Relaxed structures from a DFT study of interstitial F at the Σ3 (112)[1-10] symmetric tilt grain boundary in CsCl-type NiAl

They can include metastable forms and reference structures, such as a clean host or a free molecule. Learned potentials proposed many of the starting structures, and made any amorphous part.

A periodic cell (Al88FNi88), relaxed in r2SCAN with the first 24 atoms held:
177
Lattice="8.0999 4.9602 0 -8.0999 4.9602 0 0 0 25.9508" pbc="T T T"
Al -1.013 0.835 0
Ni -5.063 3.319 0
Ni -1.013 3.319 0
Ni 3.037 3.319 0
Al -5.063 5.794 0
Al -1.012 5.795 0
Al 3.037 5.795 0
Ni -1.012 8.279 0
Al -3.038 2.48 1.306
Al 1.012 2.48 1.306
Ni -7.088 4.926 1.26
Ni -3.038 4.926 1.26
Ni 1.012 4.926 1.26
Ni 5.063 4.926 1.26
Al -3.037 7.44 1.306
Al 1.012 7.44 1.306
Al -3.038 2.48 24.645
Al 1.012 2.48 24.645
Al -3.037 7.44 24.645
Al 1.012 7.44 24.645
Ni -7.088 4.926 24.691
Ni -3.038 4.926 24.691
Ni 1.012 4.926 24.691
Ni 5.063 4.926 24.691
Ni -5.061 6.608 2.34
Ni -1.007 6.613 2.346
Ni 3.039 6.608 2.348
Ni -1.013 1.651 2.351
Al -5.059 4.137 2.366
Al -1.01 4.143 2.376
Al 3.04 4.143 2.378
Al -1.009 9.104 2.376
Al 1.016 0.839 3.544
Al -3.028 5.799 3.54
Ni -3.036 3.336 3.57
Ni 1.013 3.335 3.575
Ni 5.075 3.336 3.573
Al 1.02 5.799 3.557
Al 5.064 5.8 3.555
Ni 1.025 8.295 3.563
Al -1.01 2.51 4.714
Al 3.045 2.501 4.691
Ni -5.05 4.983 4.688
Ni -1.009 4.994 4.719
Ni 3.046 4.975 4.737
Ni 7.098 4.999 4.718
Al -0.993 7.47 4.705
Al 3.044 7.457 4.712
Ni -3.018 6.661 5.838
Ni 1.021 1.699 5.855
Al -3.031 4.169 5.883
Al 1.011 4.171 5.891
Al 5.088 4.177 5.888
Ni 1.023 6.652 5.887
Ni 5.07 6.661 5.877
Al 1.032 9.125 5.867
Ni 3.056 3.336 7.021
Al -5.039 5.812 6.988
Al -1.006 5.829 7.042
Al 3.05 5.816 7.046
Al -0.993 0.87 7.053
Ni -5.047 3.324 7.073
Ni -1.018 3.345 7.075
Ni -0.974 8.306 7.057
Al -3.038 2.524 8.235
Al 1.024 2.534 8.206
Ni -7.031 4.988 8.153
Ni -3.036 5.008 8.189
Ni 1.007 5.015 8.211
Ni 5.087 5.005 8.215
Al -2.996 7.491 8.185
Al 1.031 7.486 8.243
Ni -4.999 6.674 9.22
Ni -1.039 1.727 9.4
Al -5.036 4.173 9.407
Al -1.035 4.196 9.39
Al 3.055 4.173 9.353
Ni -1.006 6.65 9.385
Ni 3.05 6.619 9.372
Al -0.978 9.14 9.372
Al 0.937 0.826 10.387
Ni 5.162 3.344 10.539
Ni 0.981 3.473 10.501
Ni -3.013 3.312 10.623
Al -3.039 5.797 10.562
Al 5.079 5.793 10.59
Al 1.006 5.851 10.571
Ni 1.038 8.33 10.648
Al 3.228 2.661 11.596
Al -0.996 2.516 11.703
Ni -1.008 5.026 11.715
Ni 3.006 4.992 11.696
Ni 7.137 5.016 11.713
Al 3.047 7.359 11.665
Al -0.997 7.464 11.676
F 2.002 1.358 11.761
Ni -4.862 4.678 11.811
Al -2.98 4.102 13.036
Al 0.985 4.109 12.974
Al 5.095 4.129 12.977
Ni -3.065 6.587 12.974
Ni 0.984 6.575 12.993
Ni 5.047 6.575 12.992
Al 0.983 9.04 13.04
Ni 0.699 1.629 13.324
Ni 3.034 4.993 14.213
Al 3.022 2.471 14.307
Ni -5.091 4.976 14.316
Ni -1.03 5.003 14.264
Ni 7.052 4.974 14.284
Al -1.031 7.431 14.299
Al 3.016 7.452 14.284
Al -1.124 2.501 14.369
Ni 5.059 3.331 15.344
Ni -3.095 3.324 15.398
Ni 0.978 3.307 15.353
Al -3.054 5.795 15.384
Al 1.006 5.771 15.37
Al 5.027 5.783 15.392
Ni 0.99 8.245 15.382
Al 0.989 0.797 15.484
Al 3.021 4.131 16.538
Ni -1.06 1.636 16.626
Al -5.094 4.13 16.595
Al -1.035 4.138 16.573
Ni -5.063 6.6 16.598
Ni -1.019 6.597 16.578
Ni 3.014 6.599 16.572
Al -1.035 9.088 16.577
Al -3.071 2.48 17.744
Al 0.994 2.474 17.73
Ni 1.003 4.941 17.713
Ni -3.056 4.959 17.737
Ni 5.039 4.956 17.736
Al -3.045 7.441 17.72
Al 0.997 7.425 17.735
Ni -7.116 4.941 17.779
Al -1.037 0.817 18.927
Ni -5.087 3.293 18.904
Ni -1.032 3.29 18.886
Ni 3.029 3.295 18.866
Al -5.076 5.783 18.916
Al -1.021 5.777 18.903
Al 3.018 5.779 18.902
Ni -1.025 8.248 18.889
Al 1.003 4.139 20.05
Ni 0.999 1.666 20.09
Al -3.051 4.144 20.061
Al 5.048 4.141 20.058
Ni -3.043 6.63 20.078
Ni 1.001 6.625 20.091
Ni 5.04 6.63 20.093
Al 0.996 9.097 20.078
Al -1.024 2.483 21.243
Al 3.031 2.485 21.234
Ni -5.071 4.969 21.238
Ni -1.018 4.965 21.223
Ni 3.026 4.968 21.227
Ni 7.072 4.967 21.242
Al -1.022 7.441 21.244
Al 3.025 7.443 21.249
Al 1.006 0.827 22.403
Ni -3.045 3.325 22.38
Ni 1.008 3.322 22.373
Ni 5.056 3.324 22.378
Al -3.041 5.787 22.398
Al 1.006 5.784 22.4
Al 5.052 5.786 22.402
Ni 1.003 8.283 22.387
Ni -1.016 1.644 23.605
Al -5.066 4.136 23.577
Al -1.015 4.135 23.573
Al 3.034 4.134 23.573
Ni -5.064 6.605 23.6
Ni -1.014 6.603 23.606
Ni 3.034 6.604 23.609
Al -1.017 9.094 23.579

A periodic cell (Al88FNi88), relaxed in r2SCAN with the first 24 atoms held:
177
Lattice="8.0999 4.9602 0 -8.0999 4.9602 0 0 0 25.9508" pbc="T T T"
Al -1.013 0.835 0
Ni -5.063 3.319 0
Ni -1.013 3.319 0
Ni 3.037 3.319 0
Al -5.063 5.794 0
Al -1.012 5.795 0
Al 3.037 5.795 0
Ni -1.012 8.279 0
Al -3.038 2.48 1.306
Al 1.012 2.48 1.306
Ni -7.088 4.926 1.26
Ni -3.038 4.926 1.26
Ni 1.012 4.926 1.26
Ni 5.063 4.926 1.26
Al -3.037 7.44 1.306
Al 1.012 7.44 1.306
Al -3.038 2.48 24.645
Al 1.012 2.48 24.645
Al -3.037 7.44 24.645
Al 1.012 7.44 24.645
Ni -7.088 4.926 24.691
Ni -3.038 4.926 24.691
Ni 1.012 4.926 24.691
Ni 5.063 4.926 24.691
Ni -1.013 1.649 2.349
Ni -5.063 6.605 2.349
Ni -1.013 6.609 2.349
Ni 3.037 6.604 2.342
Al -5.063 4.137 2.371
Al -1.012 4.14 2.378
Al 3.038 4.136 2.376
Al -1.013 9.1 2.378
Al 1.01 0.835 3.552
Ni -3.036 3.332 3.569
Ni 1.013 3.33 3.575
Ni 5.062 3.331 3.575
Al -3.036 5.795 3.552
Al 1.012 5.792 3.551
Al 5.061 5.792 3.551
Ni 1.011 8.292 3.568
Al -1.013 2.499 4.714
Al 3.037 2.49 4.711
Ni -5.063 4.973 4.706
Ni -1.011 4.986 4.724
Ni 3.037 4.971 4.718
Ni 7.084 4.986 4.724
Al 3.037 7.447 4.695
Al -1.012 7.459 4.714
Ni 1.009 1.682 5.87
Al -3.035 4.157 5.888
Al 1.012 4.154 5.898
Al 5.062 4.154 5.898
Ni -3.034 6.643 5.87
Ni 1.016 6.644 5.859
Ni 5.059 6.645 5.859
Al 1.009 9.116 5.887
Al -1.017 0.847 7.048
Ni -5.062 3.287 7.03
Al -5.062 5.785 7.022
Al -1.009 5.807 7.048
Al 3.037 5.785 7.038
Ni -1.017 3.322 7.076
Ni 3.037 3.291 7.069
Ni -1.008 8.282 7.075
Al -3.042 2.49 8.215
Al 1.005 2.498 8.236
Ni -7.093 4.976 8.207
Ni -3.031 4.976 8.212
Ni 1.004 4.97 8.226
Ni 5.07 4.969 8.226
Al -3.031 7.458 8.237
Al 1.015 7.451 8.215
Al -5.063 4.117 9.314
Ni -5.069 6.573 9.331
Ni -1.032 1.68 9.379
Al -1.023 4.172 9.394
Al 3.037 4.168 9.352
Ni -0.996 6.638 9.38
Ni 3.036 6.598 9.367
Al -0.995 9.133 9.39
Al 1.002 0.852 10.576
Ni -3.059 3.334 10.569
Ni 0.972 3.345 10.629
Ni 5.131 3.353 10.622
Al -3.028 5.814 10.581
Al 1.018 5.803 10.571
Al 5.054 5.803 10.572
Ni 1.039 8.295 10.572
Al 3.07 2.615 11.443
Ni -5.054 4.82 11.536
Al -1.098 2.545 11.648
Ni -1.006 5.037 11.706
Ni 3.032 4.993 11.704
Ni 7.079 5.035 11.704
Al 3.037 7.416 11.657
Al -0.931 7.5 11.652
Ni 0.607 1.65 12.975
Al -3.082 4.164 12.976
Al 0.977 4.158 12.975
Al 5.088 4.153 12.974
Ni -2.685 6.618 12.973
Ni 1.027 6.617 12.973
Ni 5.036 6.615 12.973
F -5.185 6.739 12.975
Al 1.053 9.118 12.974
Ni -1.008 5.035 14.243
Ni 3.033 4.99 14.245
Ni 7.079 5.032 14.243
Al -1.099 2.543 14.303
Al 3.037 7.413 14.292
Al -0.931 7.497 14.297
Ni -5.056 4.817 14.413
Al 3.071 2.613 14.507
Ni 0.971 3.343 15.321
Ni 5.131 3.352 15.325
Al 1.001 0.85 15.374
Ni -3.06 3.333 15.382
Al -3.029 5.813 15.368
Al 1.018 5.801 15.377
Al 5.055 5.802 15.377
Ni 1.038 8.293 15.376
Ni -1.034 1.679 16.572
Al -5.064 4.116 16.636
Al -1.024 4.171 16.556
Al 3.038 4.167 16.598
Ni -5.071 6.572 16.619
Ni -0.996 6.638 16.568
Ni 3.036 6.598 16.583
Al -0.996 9.132 16.558
Al -3.042 2.49 17.736
Al 1.004 2.498 17.714
Ni -7.094 4.975 17.744
Ni -3.032 4.976 17.739
Ni 1.004 4.969 17.724
Ni 5.071 4.969 17.724
Al 1.015 7.45 17.734
Al -3.032 7.457 17.712
Al -1.017 0.846 18.903
Ni -5.063 3.286 18.921
Ni -1.017 3.322 18.875
Ni 3.037 3.29 18.88
Al -5.063 5.784 18.928
Al -1.009 5.806 18.901
Al 3.037 5.784 18.912
Ni -1.008 8.282 18.875
Ni 1.008 1.681 20.081
Al -3.035 4.156 20.062
Al 1.012 4.153 20.052
Al 5.062 4.153 20.052
Ni -3.034 6.642 20.078
Ni 1.015 6.643 20.09
Ni 5.058 6.644 20.091
Al 1.009 9.115 20.064
Al -1.013 2.498 21.236
Al 3.037 2.489 21.239
Ni -5.064 4.971 21.244
Ni -1.011 4.985 21.225
Ni 3.037 4.97 21.232
Ni 7.084 4.985 21.226
Al -1.013 7.458 21.236
Al 3.037 7.446 21.255
Al 1.01 0.834 22.399
Ni -3.037 3.331 22.381
Ni 1.013 3.329 22.375
Ni 5.061 3.33 22.375
Al -3.036 5.794 22.398
Al 1.012 5.791 22.4
Al 5.062 5.792 22.4
Ni 1.011 8.291 22.381
Ni -1.013 1.649 23.602
Al -5.063 4.137 23.579
Al -1.012 4.14 23.572
Al 3.037 4.136 23.574
Ni -5.063 6.605 23.602
Ni -1.012 6.609 23.601
Ni 3.037 6.604 23.609
Al -1.014 9.1 23.572

A periodic cell (Al88FNi88), relaxed in r2SCAN with the first 24 atoms held:
177
Lattice="8.0999 4.9602 0 -8.0999 4.9602 0 0 0 25.9508" pbc="T T T"
Al -1.013 0.835 0
Ni -5.063 3.319 0
Ni -1.013 3.319 0
Ni 3.037 3.319 0
Al -5.063 5.794 0
Al -1.012 5.795 0
Al 3.037 5.795 0
Ni -1.012 8.279 0
Al -3.038 2.48 1.306
Al 1.012 2.48 1.306
Ni -7.088 4.926 1.26
Ni -3.038 4.926 1.26
Ni 1.012 4.926 1.26
Ni 5.063 4.926 1.26
Al -3.037 7.44 1.306
Al 1.012 7.44 1.306
Al -3.038 2.48 24.645
Al 1.012 2.48 24.645
Al -3.037 7.44 24.645
Al 1.012 7.44 24.645
Ni -7.088 4.926 24.691
Ni -3.038 4.926 24.691
Ni 1.012 4.926 24.691
Ni 5.063 4.926 24.691
Ni -1.014 1.647 2.347
Ni -5.063 6.607 2.346
Ni -1.012 6.607 2.349
Ni 3.037 6.607 2.347
Al -5.063 4.137 2.374
Al -1.013 4.139 2.377
Al 3.038 4.138 2.377
Al -1.012 9.098 2.377
Al 1.011 0.831 3.547
Ni -3.04 3.33 3.572
Ni 1.014 3.329 3.572
Ni 5.064 3.33 3.575
Al -3.037 5.793 3.553
Al 1.012 5.792 3.555
Al 5.061 5.792 3.552
Ni 1.012 8.289 3.571
Al -1.014 2.494 4.707
Al 3.039 2.493 4.711
Ni -5.066 4.977 4.71
Ni -1.014 4.978 4.723
Ni 3.039 4.976 4.721
Ni 7.088 4.978 4.718
Al -1.009 7.453 4.714
Al 3.036 7.451 4.711
Ni 1.01 1.677 5.855
Al -3.042 4.155 5.889
Al 1.014 4.15 5.891
Al 5.065 4.153 5.897
Ni -3.035 6.644 5.87
Ni 1.016 6.633 5.879
Ni 5.062 6.642 5.866
Al 1.014 9.109 5.89
Al -1.012 0.837 7.039
Al -5.065 5.79 7.028
Al -1.016 5.8 7.047
Al 3.043 5.791 7.045
Ni -5.062 3.3 7.071
Ni -1.019 3.31 7.058
Ni 3.042 3.303 7.073
Ni -1.007 8.272 7.072
Al -3.039 2.497 8.223
Al 1.006 2.491 8.202
Ni -7.089 4.966 8.209
Ni -3.046 4.975 8.209
Ni 1.013 4.974 8.21
Ni 5.072 4.976 8.221
Al -3.035 7.457 8.236
Al 1.016 7.453 8.228
Ni -5.089 6.591 9.337
Ni -1.018 1.671 9.36
Al -5.064 4.144 9.382
Al -1.026 4.163 9.372
Al 3.047 4.159 9.387
Ni -1.003 6.622 9.379
Ni 3.043 6.616 9.372
Al -0.991 9.12 9.382
Ni 0.986 3.37 10.497
Al 1.007 0.844 10.567
Ni -3.04 3.336 10.597
Ni 5.142 3.382 10.604
Al -3.018 5.795 10.555
Al 1.023 5.804 10.567
Al 5.067 5.819 10.566
Ni 1.024 8.286 10.594
Al 3.193 2.47 11.512
Al -1.043 2.517 11.639
Ni -5.04 4.984 11.668
Ni -1.015 5.004 11.692
Ni 3.054 5.047 11.687
Ni 7.057 4.976 11.687
Al -0.99 7.446 11.663
Al 3.046 7.461 11.656
Ni 0.556 1.361 12.975
F 2.121 2.685 12.978
Al -3.051 4.144 12.975
Al 5.068 4.142 12.974
Al 0.927 4.247 12.974
Ni -2.99 6.593 12.974
Ni 1.034 6.627 12.973
Ni 5.04 6.613 12.973
Al 1.059 9.029 12.975
Al -1.044 2.513 14.311
Ni -5.042 4.979 14.282
Ni -1.016 4.998 14.258
Ni 3.055 5.045 14.261
Ni 7.057 4.971 14.259
Al -0.99 7.441 14.285
Al 3.046 7.458 14.293
Al 3.195 2.465 14.44
Ni 5.143 3.38 15.343
Al 1.006 0.841 15.383
Ni -3.042 3.333 15.353
Al -3.018 5.792 15.395
Al 1.023 5.801 15.382
Al 5.067 5.817 15.382
Ni 1.023 8.282 15.355
Ni 0.983 3.366 15.455
Ni -1.019 1.669 16.59
Al -5.065 4.141 16.568
Al -1.028 4.161 16.578
Al 3.047 4.157 16.561
Ni -5.091 6.589 16.614
Ni -1.002 6.621 16.571
Ni 3.043 6.614 16.578
Al -0.991 9.118 16.567
Al -3.04 2.496 17.727
Al 1.005 2.489 17.749
Ni -7.09 4.964 17.742
Ni -3.047 4.972 17.742
Ni 1.013 4.972 17.74
Ni 5.073 4.974 17.728
Al -3.035 7.455 17.712
Al 1.016 7.45 17.721
Al -1.013 0.835 18.911
Ni -5.063 3.298 18.88
Ni -1.02 3.309 18.894
Ni 3.042 3.301 18.876
Al -5.065 5.788 18.922
Al -1.016 5.798 18.902
Al 3.043 5.788 18.904
Ni -1.007 8.27 18.877
Ni 1.01 1.675 20.096
Al 1.014 4.148 20.059
Al -3.043 4.153 20.061
Al 5.064 4.151 20.053
Ni -3.035 6.643 20.079
Ni 1.016 6.63 20.071
Ni 5.062 6.64 20.084
Al 1.013 9.107 20.061
Al -1.015 2.492 21.244
Al 3.039 2.491 21.239
Ni -5.067 4.975 21.24
Ni -1.015 4.975 21.226
Ni 3.039 4.974 21.228
Ni 7.088 4.977 21.231
Al 3.036 7.449 21.239
Al -1.01 7.451 21.236
Al 1.011 0.83 22.404
Ni -3.04 3.329 22.379
Ni 1.014 3.328 22.378
Ni 5.064 3.328 22.374
Al -3.037 5.792 22.398
Al 1.012 5.79 22.396
Al 5.061 5.791 22.398
Ni 1.013 8.287 22.379
Ni -1.013 1.646 23.604
Al -5.063 4.137 23.576
Al -1.013 4.138 23.573
Al 3.038 4.138 23.573
Ni -5.062 6.607 23.604
Ni -1.012 6.607 23.602
Ni 3.037 6.607 23.604
Al -1.013 9.097 23.573

A periodic cell (Al88FNi88), relaxed in r2SCAN with the first 24 atoms held:
177
Lattice="8.0999 4.9602 0 -8.0999 4.9602 0 0 0 25.9508" pbc="T T T"
Al -1.013 0.835 0
Ni -5.063 3.319 0
Ni -1.013 3.319 0
Ni 3.037 3.319 0
Al -5.063 5.794 0
Al -1.012 5.795 0
Al 3.037 5.795 0
Ni -1.012 8.279 0
Al -3.038 2.48 1.306
Al 1.012 2.48 1.306
Ni -7.088 4.926 1.26
Ni -3.038 4.926 1.26
Ni 1.012 4.926 1.26
Ni 5.063 4.926 1.26
Al -3.037 7.44 1.306
Al 1.012 7.44 1.306
Al -3.038 2.48 24.645
Al 1.012 2.48 24.645
Al -3.037 7.44 24.645
Al 1.012 7.44 24.645
Ni -7.088 4.926 24.691
Ni -3.038 4.926 24.691
Ni 1.012 4.926 24.691
Ni 5.063 4.926 24.691
Ni -1.015 1.65 2.346
Ni -5.062 6.608 2.342
Ni -1.013 6.61 2.349
Al -5.064 4.138 2.374
Al -1.016 4.142 2.378
Al 3.037 4.142 2.376
Ni 3.035 6.61 2.351
Al -1.013 9.101 2.374
Al 1.01 0.834 3.538
Ni -3.045 3.336 3.577
Ni 1.009 3.333 3.569
Ni 5.066 3.337 3.571
Al -3.039 5.799 3.551
Al 1.008 5.797 3.556
Al 5.059 5.8 3.553
Ni 1.01 8.293 3.57
Al -1.02 2.505 4.708
Al 3.038 2.501 4.697
Ni -5.069 4.984 4.712
Ni -1.022 4.987 4.724
Ni 3.034 4.986 4.721
Ni 7.09 4.988 4.711
Al -1.013 7.461 4.713
Al 3.03 7.46 4.717
Ni 1.012 1.68 5.829
Al -3.05 4.169 5.896
Al 1.003 4.163 5.886
Al 5.067 4.171 5.886
Ni 1.004 6.642 5.883
Ni -3.044 6.66 5.864
Ni 5.058 6.658 5.872
Al 1.008 9.117 5.891
Al -1.01 0.852 7.033
Ni 3.045 3.322 7.036
Al -5.071 5.807 7.031
Al 3.033 5.813 7.046
Ni -5.075 3.324 7.077
Ni -1.036 3.329 7.063
Al -1.027 5.81 7.054
Ni -1.014 8.281 7.072
Al 1.009 2.48 8.138
Al -3.049 2.522 8.237
Ni -7.09 4.971 8.214
Ni -3.067 5.005 8.22
Ni 1.002 4.976 8.214
Ni 5.08 5.008 8.201
Al -3.042 7.481 8.222
Al 0.998 7.462 8.234
Al 3.077 4.189 9.347
Ni -1.005 1.691 9.366
Al -5.077 4.174 9.401
Al -1.044 4.191 9.399
Ni -5.07 6.632 9.353
Ni -1.038 6.643 9.389
Ni 3.023 6.653 9.381
Al -1.018 9.136 9.38
Ni 1.143 3.315 10.299
Al 1.014 0.859 10.586
Ni -3.066 3.368 10.622
Ni 5.043 3.361 10.6
Al -3.093 5.845 10.564
Al 0.989 5.823 10.563
Al 5.011 5.791 10.552
Ni 1.015 8.315 10.594
Al -1.21 2.297 11.616
Al 3.014 2.507 11.662
Ni -5.081 5.013 11.732
Ni 3 5.009 11.697
Ni 7.097 4.976 11.69
Al -1.025 7.55 11.65
Al 3.024 7.461 11.669
Ni -1.183 5.29 11.768
F -0.092 3.56 12.148
Al 5.057 4.149 12.968
Al -3.076 4.159 13.001
Ni -3.074 6.635 12.99
Ni 1.006 6.599 12.962
Ni 5.04 6.622 13.011
Al 1.019 9.057 12.981
Ni 1.135 1.51 13.114
Al 1.26 4.198 13.162
Ni 7.106 4.983 14.235
Al 3.068 2.477 14.307
Ni -5.058 4.983 14.281
Ni -1.033 4.993 14.323
Ni 3.145 5.053 14.296
Al -1.01 7.414 14.274
Al 3.031 7.462 14.3
Al -1.02 2.443 14.361
Ni -3.041 3.344 15.349
Ni 5.086 3.334 15.331
Ni 1.007 8.268 15.346
Al 1.015 0.808 15.427
Ni 1.008 3.296 15.362
Al -3.039 5.806 15.389
Al 1.023 5.792 15.389
Al 5.105 5.805 15.412
Ni -1.004 1.625 16.625
Al -5.063 4.137 16.57
Al -1.008 4.134 16.58
Al 3.051 4.138 16.561
Ni -5.061 6.604 16.589
Ni -1.006 6.61 16.581
Ni 3.051 6.606 16.577
Al -1.003 9.091 16.554
Al -3.033 2.486 17.728
Al 1.021 2.477 17.739
Ni 1.022 4.949 17.73
Ni -3.035 4.964 17.732
Ni 5.076 4.956 17.738
Al -3.031 7.445 17.716
Al 1.021 7.434 17.721
Ni -7.086 4.948 17.753
Al -1.008 0.819 18.924
Ni -5.061 3.296 18.879
Ni -1.008 3.295 18.892
Ni 3.05 3.298 18.88
Al -5.058 5.785 18.91
Al -1.006 5.782 18.904
Al 3.044 5.784 18.902
Ni -1.004 8.251 18.872
Ni 1.018 1.67 20.095
Al -3.036 4.146 20.056
Al 1.02 4.143 20.056
Al 5.069 4.144 20.058
Ni -3.033 6.634 20.081
Ni 1.017 6.63 20.084
Ni 5.064 6.635 20.087
Al 1.015 9.1 20.064
Al -1.011 2.486 21.244
Al 3.043 2.487 21.239
Ni -5.061 4.971 21.232
Ni -1.01 4.97 21.226
Ni 3.041 4.972 21.228
Ni 7.09 4.968 21.238
Al -1.009 7.445 21.237
Al 3.039 7.447 21.239
Al 1.015 0.827 22.403
Ni -3.037 3.327 22.378
Ni 1.016 3.324 22.377
Ni 5.066 3.326 22.378
Al -3.035 5.788 22.398
Al 1.014 5.787 22.398
Al 5.064 5.788 22.4
Ni 1.014 8.284 22.379
Ni -1.012 1.645 23.606
Al -5.062 4.136 23.575
Al -1.012 4.136 23.573
Al 3.039 4.136 23.573
Ni -5.061 6.606 23.603
Ni -1.011 6.604 23.601
Ni 3.037 6.605 23.603
Al -1.012 9.095 23.576

A slab (Al88FNi88), relaxed in r2SCAN with the first 24 atoms held:
177
Lattice="8.0999 4.9602 0 -8.0999 4.9602 0 0 0 37.57" pbc="T T F"
Al -3.037 2.486 18.064
Al 1.013 2.486 18.064
Ni -7.087 4.933 18.107
Ni -3.037 4.933 18.107
Ni 1.013 4.933 18.107
Ni 5.063 4.933 18.107
Al -3.037 7.446 18.064
Al 1.013 7.446 18.064
Al -1.012 0.849 19.371
Ni -5.062 3.335 19.375
Ni -1.012 3.335 19.375
Ni 3.038 3.335 19.375
Al -5.062 5.809 19.371
Al -1.012 5.809 19.371
Al 3.038 5.809 19.371
Ni -1.012 8.295 19.375
Ni -7.087 4.955 20.629
Ni -3.037 4.955 20.629
Ni 1.013 4.955 20.629
Ni 5.063 4.955 20.629
Al -3.037 2.508 20.678
Al 1.013 2.507 20.678
Al -3.037 7.468 20.678
Al 1.013 7.468 20.678
Al -3.039 4.104 6.503
Al 1.011 4.104 6.503
Al 5.061 4.104 6.503
Al 1.011 9.064 6.503
Ni 1.011 1.575 6.651
Ni -3.039 6.535 6.651
Ni 1.011 6.535 6.651
Ni 5.061 6.535 6.651
Al -1.014 2.48 7.501
Al 3.036 2.48 7.501
Al -1.014 7.44 7.501
Al 3.036 7.44 7.501
Ni -5.064 4.982 7.604
Ni -1.014 4.982 7.604
Ni 3.036 4.982 7.604
Ni 7.086 4.982 7.604
Al 1.012 0.807 8.84
Ni -3.038 3.287 8.805
Ni 1.012 3.287 8.805
Ni 5.062 3.287 8.805
Al -3.038 5.768 8.84
Al 1.012 5.768 8.84
Al 5.062 5.768 8.84
Ni 1.012 8.248 8.805
Ni -1.013 1.683 9.946
Al -5.063 4.147 9.935
Al -1.013 4.147 9.935
Al 3.037 4.147 9.935
Ni -5.063 6.643 9.946
Ni -1.013 6.643 9.946
Ni 3.037 6.643 9.946
Al -1.013 9.107 9.935
Al -3.038 2.472 11.135
Al 1.012 2.473 11.135
Ni -7.087 4.943 11.144
Ni -3.037 4.943 11.144
Ni 1.013 4.943 11.144
Ni 5.063 4.943 11.144
Al -3.038 7.433 11.135
Al 1.012 7.433 11.135
Al -1.012 0.83 12.292
Ni -5.062 3.303 12.279
Ni -1.012 3.303 12.279
Ni 3.038 3.303 12.279
Al -5.062 5.79 12.292
Al -1.012 5.79 12.292
Al 3.038 5.79 12.292
Ni -1.012 8.263 12.279
Ni 1.013 1.665 13.48
Al -3.037 4.14 13.465
Al 1.013 4.14 13.465
Al 5.063 4.14 13.465
Ni -3.037 6.625 13.48
Ni 1.013 6.625 13.48
Ni 5.063 6.625 13.48
Al 1.013 9.1 13.465
Al -1.012 2.484 14.644
Al 3.038 2.484 14.644
Ni -5.062 4.968 14.627
Ni -1.012 4.968 14.628
Ni 3.038 4.968 14.628
Ni 7.088 4.968 14.628
Al -1.012 7.444 14.644
Al 3.038 7.444 14.644
Al 1.013 0.831 15.806
Ni -3.036 3.327 15.789
Ni 1.013 3.327 15.789
Ni 5.063 3.327 15.789
Al -3.037 5.791 15.806
Al 1.013 5.791 15.806
Al 5.063 5.791 15.806
Ni 1.013 8.287 15.789
Ni -1.012 1.651 17.019
Al -5.062 4.141 16.985
Al -1.012 4.141 16.985
Al 3.038 4.141 16.985
Ni -5.062 6.611 17.017
Ni -1.012 6.611 17.019
Ni 3.038 6.612 17.018
Al -1.012 9.101 16.985
Ni -1.011 1.666 21.723
Ni -5.062 6.632 21.723
Ni -1.012 6.627 21.722
Ni 3.038 6.633 21.723
Al -5.062 4.163 21.761
Al -1.011 4.158 21.755
Al 3.038 4.162 21.756
Al -1.012 9.119 21.755
Al 1.015 0.851 22.935
Al -3.038 5.811 22.935
Al 1.014 5.812 22.931
Al 5.062 5.812 22.931
Ni -3.036 3.349 22.955
Ni 1.016 3.347 22.957
Ni 5.061 3.347 22.957
Ni 1.013 8.309 22.955
Al -1.01 2.5 24.086
Al 3.038 2.507 24.096
Ni -5.062 4.997 24.118
Ni -1.009 4.986 24.101
Ni 3.038 4.998 24.1
Ni 7.086 4.986 24.1
Al -1.014 7.46 24.086
Al 3.038 7.47 24.093
Ni 1.017 1.689 25.277
Al -3.037 4.167 25.283
Al 1.018 4.167 25.286
Al 5.058 4.167 25.286
Ni -3.041 6.649 25.276
Ni 1.013 6.648 25.268
Ni 5.062 6.648 25.268
Al 1.013 9.127 25.283
Al -1.016 0.843 26.426
Ni -5.062 3.327 26.448
Ni -1.007 3.306 26.42
Ni 3.038 3.312 26.45
Al -1.008 5.803 26.426
Al 3.038 5.815 26.427
Ni -1.017 8.266 26.42
Al -5.062 5.819 26.466
Al -3.039 2.522 27.628
Al 1.017 2.515 27.638
Ni -7.096 5.012 27.608
Ni -3.028 5.013 27.608
Ni 1.019 5.01 27.627
Ni 5.057 5.011 27.626
Al -3.042 7.475 27.638
Al 1.014 7.482 27.628
Ni -1.022 1.66 28.745
Al -1.003 4.139 28.723
Al 3.038 4.166 28.728
Ni -1.003 6.621 28.745
Al -1.022 9.099 28.722
Al -5.062 4.164 28.755
Ni 3.038 6.641 28.755
Ni -5.063 6.666 28.881
Al 1.005 0.844 30.012
Ni -3.018 3.349 29.96
Ni 1.036 3.357 29.969
Ni 5.038 3.357 29.969
Al -3.031 5.804 30.013
Ni 0.991 8.309 29.96
Al 1.001 5.819 30.063
Al 5.074 5.82 30.063
Ni -1.022 4.91 30.909
Ni 7.096 4.91 30.909
Ni 3.037 4.967 30.9
Ni -5.063 4.866 30.957
Al -0.985 2.479 31.055
Al -1.041 7.439 31.055
Al 3.036 7.457 31.057
Al 3.037 2.583 31.184
F -5.061 6.489 32.531
